Relaxed point defects in InS (Pnnm)

Each is one defect in a periodic cell, named by the atoms that it adds and removes. Nearby atoms may have rearranged, and its site needn't be the most stable one. Unless it was free, the lattice is the bulk crystal's, which may come from another functional.

Mn in place of one In atom (In23MnS24, charge +4, atomic moments summing to 3.6 μB), loosely relaxed in r2SCAN:
48
Lattice="9.4137 0 3.9638 4.7069 10.6574 0 0 0 11.8914" pbc="T T T"
S 1.332 1.701 1.578
In 2.757 3.947 1.813
S 7.249 9.078 1.917
In 6.504 6.683 1.962
S 4.234 3.514 3.825
S 4.935 6.939 3.929
S 9.641 7.024 3.919
In 4.172 9.311 3.922
In 8.785 9.39 3.925
In 5.23 1.257 4.014
S 9.264 3.98 3.953
Mn 8.843 1.819 4.241
S 7.021 1.781 5.848
In 11.267 6.607 5.847
S 12.131 9.014 5.79
In 2.883 3.992 5.947
In 6.471 6.685 5.919
S 7.29 9.027 5.937
S 2.081 1.618 6.013
In 7.714 4.249 6.082
S 9.774 7.016 7.848
In 9.012 9.392 7.793
S 4.593 3.549 7.868
S 9.352 3.683 7.922
In 4.126 9.236 7.874
In 5.56 1.23 8.022
In 9.868 1.227 8.023
S 5.08 6.952 8.018
S 7.495 9.139 9.816
In 3.555 4.594 9.871
In 11.262 6.576 9.878
In 6.873 6.718 9.851
S 11.994 8.966 9.86
S 7.163 1.719 10.02
In 7.943 4.153 9.991
S 0.764 0.549 10.924
In 9.686 1.221 11.72
S 5.125 6.881 11.726
In 4.163 9.13 11.685
S 9.622 6.975 11.835
S 4.465 3.431 11.896
In 8.923 9.385 11.914
In 5.577 1.172 11.957
S 9.409 3.66 12.052
In 7.652 4.183 13.83
In 11.115 6.662 13.813
S 11.928 9.042 13.78
S 7.087 1.739 14.18

Mn in place of one In atom (In23MnS24, charge +2, atomic moments summing to 3.6 μB), loosely relaxed in r2SCAN:
48
Lattice="9.4137 0 3.9638 4.7069 10.6574 0 0 0 11.8914" pbc="T T T"
S 1.56 1.637 1.617
In 2.803 3.892 1.897
In 6.504 6.667 2.017
S 7.284 9.044 1.974
Mn 9.328 1.748 3.911
S 4.348 3.512 3.875
S 9.275 4.008 3.927
In 5.384 1.245 3.973
S 4.921 6.961 3.971
S 9.71 7.061 3.966
In 4.136 9.342 3.986
In 8.845 9.407 3.964
S 7.103 1.71 5.821
S 2.06 1.633 5.943
In 2.884 3.981 5.944
In 11.241 6.541 5.939
In 6.476 6.652 5.945
S 7.294 9.008 5.946
S 11.997 8.987 5.94
In 7.703 4.179 5.96
In 5.469 1.219 7.91
In 9.846 1.273 7.934
S 9.236 3.702 7.908
S 4.959 6.975 7.946
S 9.71 6.983 7.922
In 4.153 9.346 7.885
In 8.92 9.359 7.89
S 4.42 3.507 7.956
S 7.009 1.691 9.919
In 7.702 4.127 9.891
In 11.236 6.562 9.934
In 6.583 6.663 9.87
S 11.967 8.962 9.901
S 7.359 9.054 9.892
In 2.922 3.909 9.981
S 1.615 1.642 10.256
In 5.507 1.19 11.926
In 9.864 1.279 11.871
S 4.528 3.509 11.938
S 9.245 3.709 11.859
S 5.018 6.937 11.873
S 9.704 6.993 11.948
In 4.084 9.216 11.872
In 8.887 9.366 11.917
In 7.695 4.189 13.803
S 11.997 8.986 13.842
In 11.265 6.538 13.904
S 7.213 1.699 14.086

Mn in place of one In atom (In23MnS24, atomic moments summing to 3.8 μB), loosely relaxed in r2SCAN:
48
Lattice="9.4137 0 3.9638 4.7069 10.6574 0 0 0 11.8914" pbc="T T T"
S 1.949 1.644 1.941
In 2.874 4.006 1.967
In 6.488 6.598 1.992
S 7.272 8.981 1.975
S 4.429 3.6 3.93
S 9.238 3.755 3.937
In 5.342 1.257 3.97
Mn 10.045 1.555 3.964
S 4.93 6.985 3.97
S 9.677 7.039 3.971
In 8.845 9.398 3.952
S 6.914 1.689 5.932
In 2.899 4.019 5.936
In 7.696 4.09 5.93
In 6.497 6.601 5.938
In 11.248 6.61 5.932
S 7.281 8.98 5.931
S 12.036 8.994 5.892
S 2.101 1.646 5.956
In 5.325 1.263 7.908
S 4.434 3.614 7.935
S 9.19 3.661 7.935
S 4.941 6.995 7.918
S 9.666 6.998 7.91
In 8.856 9.377 7.908
In 13.506 9.358 7.922
In 9.911 1.248 7.963
S 6.868 1.668 9.919
In 2.872 4.003 9.91
In 7.615 4.068 9.889
In 6.469 6.601 9.912
In 11.169 6.565 9.92
S 7.299 8.967 9.89
S 11.941 8.953 9.895
S 1.97 1.632 9.96
In 9.915 1.247 11.871
In 5.335 1.25 11.925
S 4.442 3.602 11.886
S 9.175 3.656 11.855
S 4.966 7.019 11.907
S 9.65 6.997 11.926
In 8.839 9.382 11.891
In 13.498 9.362 11.876
In 4.325 9.486 11.878
S 6.919 1.688 13.903
In 7.673 4.091 13.857
In 11.24 6.61 13.891
S 12.026 8.993 13.898

Mn in place of one In atom (In23MnS24, charge -2, atomic moments summing to 3.9 μB), loosely relaxed in r2SCAN:
48
Lattice="9.4137 0 3.9638 4.7069 10.6574 0 0 0 11.8914" pbc="T T T"
In 6.442 6.586 1.949
S 2.181 1.655 1.989
In 2.934 4.047 1.994
S 7.274 8.97 1.981
S 9.194 3.605 3.942
In 0.596 1.248 3.952
In 5.303 1.263 3.975
S 4.512 3.664 3.974
S 4.909 6.985 3.971
S 9.635 6.972 3.972
In 8.86 9.364 3.951
In 2.908 4.04 5.931
In 7.665 4.042 5.919
In 6.488 6.586 5.946
In 11.239 6.611 5.935
S 7.265 8.98 5.925
S 11.951 8.992 5.916
S 2.162 1.64 5.967
S 6.855 1.653 5.979
In 5.267 1.269 7.938
S 9.209 3.647 7.926
S 4.489 3.668 7.905
S 4.903 6.996 7.923
S 9.639 6.971 7.92
In 8.844 9.361 7.906
In 13.502 9.375 7.889
In 0.58 1.254 7.968
S 2.16 1.657 9.938
S 6.852 1.654 9.919
In 2.903 4.048 9.883
In 7.619 4.051 9.9
In 6.423 6.589 9.948
In 11.188 6.592 9.913
S 7.265 8.964 9.871
S 11.934 8.994 9.886
In 5.248 1.277 11.891
Mn 0.837 1.483 11.92
S 4.481 3.678 11.871
S 9.194 3.653 11.879
S 4.871 7.049 11.901
S 9.615 6.969 11.894
In 8.818 9.369 11.873
In 13.482 9.383 11.901
In 4.252 9.622 11.868
S 6.834 1.662 13.859
In 7.64 4.052 13.881
In 11.207 6.612 13.875
S 11.925 8.996 13.86

Mn in place of one In atom (In23MnS24, charge -1, atomic moments summing to 4.5 μB), loosely relaxed in r2SCAN:
48
Lattice="9.4137 0 3.9638 4.7069 10.6574 0 0 0 11.8914" pbc="T T T"
S 2.124 1.676 1.976
In 2.936 4.035 1.991
In 6.445 6.6 1.951
S 7.299 8.969 1.988
In 0.578 1.248 3.947
S 9.169 3.64 3.937
In 5.336 1.249 3.973
S 4.491 3.628 3.967
S 4.94 7.015 3.974
S 9.651 6.981 3.975
In 8.884 9.369 3.951
In 2.921 4.034 5.935
In 7.658 4.069 5.912
In 6.494 6.603 5.95
In 11.229 6.589 5.945
S 7.295 8.978 5.923
S 11.962 8.962 5.916
S 2.127 1.66 5.962
S 6.862 1.678 5.973
In 5.278 1.264 7.929
S 4.474 3.648 7.913
S 9.172 3.637 7.92
S 4.937 7.017 7.928
S 9.645 6.976 7.924
In 8.861 9.365 7.904
In 13.486 9.386 7.886
In 0.57 1.248 7.966
S 2.115 1.671 9.944
S 6.838 1.669 9.918
In 2.908 4.037 9.892
In 7.617 4.059 9.9
In 6.439 6.593 9.948
In 11.174 6.571 9.915
S 7.295 8.957 9.873
S 11.946 8.963 9.889
In 5.272 1.263 11.902
Mn 0.754 1.487 11.909
S 4.472 3.647 11.875
S 9.174 3.638 11.875
S 9.63 6.984 11.895
S 4.9 7.052 11.897
In 8.823 9.377 11.879
In 13.477 9.387 11.901
In 4.257 9.601 11.872
S 6.849 1.684 13.865
In 7.64 4.079 13.87
In 11.203 6.593 13.877
S 11.949 8.965 13.863

Mn in place of one In atom (In23MnS24, charge +1, atomic moments summing to 4.5 μB), loosely relaxed in r2SCAN:
48
Lattice="9.4137 0 3.9638 4.7069 10.6574 0 0 0 11.8914" pbc="T T T"
S 2.16 1.649 2.001
In 2.957 4.046 2
S 7.188 9.007 1.952
In 6.575 6.587 2.07
In 13.126 8.704 3.948
In 8.742 9.48 3.941
In 0.599 1.292 3.971
In 5.315 1.297 3.971
S 4.516 3.679 3.96
S 9.183 3.843 3.967
S 4.928 6.993 3.959
S 9.637 7.12 3.955
In 4.206 9.39 3.996
S 6.912 1.657 5.939
In 2.942 4.074 5.937
In 7.625 4.068 5.946
In 6.467 6.593 5.946
S 7.214 8.999 5.932
S 2.17 1.689 5.957
In 11.049 6.51 6.002
S 11.918 8.965 6.011
In 0.608 1.298 7.937
In 5.327 1.29 7.93
S 4.517 3.675 7.905
S 9.208 3.668 7.901
S 4.934 6.998 7.939
In 4.217 9.393 7.864
In 8.767 9.453 7.916
S 9.58 7.046 7.975
In 6.605 6.594 9.808
S 2.154 1.646 9.929
S 6.889 1.664 9.924
In 2.979 4.033 9.886
In 7.676 4.04 9.885
In 11.199 6.615 9.915
S 7.177 9.026 9.885
S 11.999 8.986 9.892
In 5.337 1.251 11.913
Mn 0.884 1.815 11.915
S 4.492 3.621 11.898
S 9.193 3.671 11.883
S 5.07 6.762 11.879
S 9.583 7.046 11.86
In 8.745 9.44 11.865
In 11.068 6.497 13.818
S 11.935 8.947 13.766
S 6.924 1.643 13.906
In 7.646 4.041 13.867

Mn in place of one In atom (In23MnS24, charge +3, atomic moments summing to 2.9 μB), loosely relaxed in r2SCAN:
48
Lattice="9.4137 0 3.9638 4.7069 10.6574 0 0 0 11.8914" pbc="T T T"
S 2.016 1.744 1.919
In 3.023 4.108 1.906
S 7.254 9.034 1.911
In 6.559 6.633 1.978
In 5.368 1.222 3.882
S 4.485 3.569 3.908
S 4.959 6.967 3.925
S 9.62 6.984 3.933
In 4.203 9.354 3.927
In 8.821 9.386 3.888
S 9.294 3.797 3.998
In 0.634 1.248 4.063
Mn 9.444 1.788 4.884
S 7.116 1.702 5.8
In 2.943 4.019 5.895
In 11.206 6.598 5.899
In 6.474 6.679 5.914
S 7.296 9.024 5.892
S 12.013 9.003 5.892
S 2.124 1.651 6.042
In 7.661 4.202 6.042
S 4.616 3.535 7.816
In 8.939 9.393 7.812
In 5.593 1.186 7.911
S 9.29 3.672 7.924
S 9.678 6.995 7.869
S 5.012 6.953 7.977
In 3.453 4.603 9.737
S 11.992 8.955 9.827
S 7.349 9.145 9.776
In 11.227 6.575 9.854
In 6.753 6.723 9.863
S 7.102 1.723 9.959
In 7.85 4.167 9.952
S 0.475 0.55 11.145
In 9.538 1.253 11.582
In 5.399 1.231 11.829
S 4.435 3.55 11.752
S 5.072 6.909 11.794
S 9.558 7.018 11.772
In 8.811 9.443 11.827
In 13.5 9.263 11.853
S 9.366 3.68 12.01
S 6.89 1.702 13.813
In 11.024 6.661 13.767
S 11.882 9.01 13.786
In 7.636 4.065 13.851
In 13.426 9.123 15.753
